Relaxed surfaces of CRe5N (P-6m2)

Miller indices refer to the conventional cell with roughly a = 2.8 Å, c = 24.0 Å. A slab's termination, or an adsorbate's site, needn't be the most stable one. Unless it was free, the lattice is the bulk crystal's, which may come from another functional.

A (0001) slab with CN2Re4 beyond the crystal's formula (C3N4Re14), relaxed in r2SCAN:
21
Lattice="2.8356 0 0 -1.4178 2.4557 0 0 0 48.3732" pbc="T T F"
N 0 1.637 7.457
Re 1.418 0.819 8.579
Re 0 1.637 10.787
C 1.418 0.819 12.16
Re 0 1.637 13.584
Re 1.418 0.819 15.672
N 0 1.637 17.095
Re 1.418 0.819 18.493
Re 0 1.637 20.614
Re 1.418 0.819 22.798
C 0 1.637 24.187
Re 1.418 0.819 25.575
Re 0 1.637 27.759
Re 1.418 0.819 29.88
N 0 1.637 31.278
Re 1.418 0.819 32.701
Re 0 1.637 34.789
C 1.418 0.819 36.213
Re 0 1.637 37.587
Re 1.418 0.819 39.794
N 0 1.637 40.916

A (0001) slab with NRe beyond the crystal's formula (C3N4Re16), relaxed in r2SCAN:
23
Lattice="2.8356 0 0 -1.4178 2.4557 0 0 0 52.6617" pbc="T T F"
N 0 1.637 7.475
Re 1.418 0.819 8.559
Re 0 1.637 10.804
Re 1.418 0.819 12.934
C 0 1.637 14.35
Re 1.418 0.819 15.711
Re 0 1.637 17.907
Re 1.418 0.819 20.028
N 0 1.637 21.405
Re 1.418 0.819 22.851
Re 0 1.637 24.941
C 1.418 0.819 26.331
Re 0 1.637 27.721
Re 1.418 0.819 29.811
N 0 1.637 31.257
Re 1.418 0.819 32.634
Re 0 1.637 34.755
Re 1.418 0.819 36.95
C 0 1.637 38.312
Re 1.418 0.819 39.727
Re 0 1.637 41.858
Re 1.418 0.819 44.103
N 0 1.637 45.186

A (0001) slab with Re2 beyond the crystal's formula (C6N6Re32), relaxed in r2SCAN:
44
Lattice="2.8356 0 0 0 4.9114 0 0 0 52.6617" pbc="T T F"
N 1.418 4.233 7.564
Re 0 3.26 8.559
Re 1.418 0.887 8.659
Re 1.418 4.114 10.743
Re 0 1.588 10.805
Re 1.418 0.806 12.938
Re 0 3.268 12.934
C 0 1.63 14.348
C 1.418 4.081 14.328
Re 1.418 0.81 15.713
Re 0 3.264 15.717
Re 0 1.631 17.901
Re 1.418 4.08 17.902
Re 1.418 0.81 20.028
Re 0 3.263 20.024
N 0 1.628 21.404
N 1.418 4.083 21.407
Re 0 3.265 22.848
Re 1.418 0.81 22.851
Re 0 1.629 24.941
Re 1.418 4.084 24.94
C 1.418 0.81 26.331
C 0 3.266 26.331
Re 0 1.629 27.721
Re 1.418 4.084 27.722
Re 1.418 0.81 29.811
Re 0 3.265 29.814
N 0 1.628 31.258
N 1.418 4.083 31.255
Re 1.418 0.81 32.634
Re 0 3.263 32.638
Re 0 1.631 34.761
Re 1.418 4.08 34.759
Re 1.418 0.81 36.948
Re 0 3.264 36.945
C 0 1.63 38.314
C 1.418 4.081 38.333
Re 1.418 0.806 39.723
Re 0 3.268 39.727
Re 0 1.588 41.856
Re 1.418 4.114 41.919
Re 1.418 0.887 44.003
Re 0 3.26 44.102
N 1.418 4.233 45.098

A (0001) slab with CNRe3 beyond the crystal's formula (C6N6Re28), relaxed in r2SCAN:
40
Lattice="2.8356 0 0 0 4.9114 0 0 0 48.3732" pbc="T T F"
N 1.418 4.198 7.591
Re 0 3.251 8.615
Re 1.418 0.849 8.702
Re 0 1.626 10.81
Re 1.418 4.095 10.776
C 1.418 0.807 12.191
C 0 3.269 12.157
Re 0 1.633 13.593
Re 1.418 4.087 13.572
Re 1.418 0.81 15.671
Re 0 3.273 15.673
N 0 1.632 17.11
N 1.418 4.086 17.101
Re 1.418 0.811 18.492
Re 0 3.268 18.495
Re 0 1.632 20.621
Re 1.418 4.086 20.619
Re 1.418 0.812 22.797
Re 0 3.268 22.798
C 0 1.632 24.187
C 1.418 4.087 24.187
Re 1.418 0.812 25.576
Re 0 3.268 25.575
Re 0 1.632 27.753
Re 1.418 4.086 27.754
Re 1.418 0.811 29.881
Re 0 3.268 29.878
N 0 1.632 31.263
N 1.418 4.086 31.273
Re 1.418 0.81 32.702
Re 0 3.273 32.7
Re 0 1.633 34.78
Re 1.418 4.087 34.801
C 1.418 0.807 36.183
C 0 3.269 36.216
Re 0 1.626 37.564
Re 1.418 4.095 37.597
Re 1.418 0.849 39.671
Re 0 3.251 39.758
N 1.418 4.198 40.782
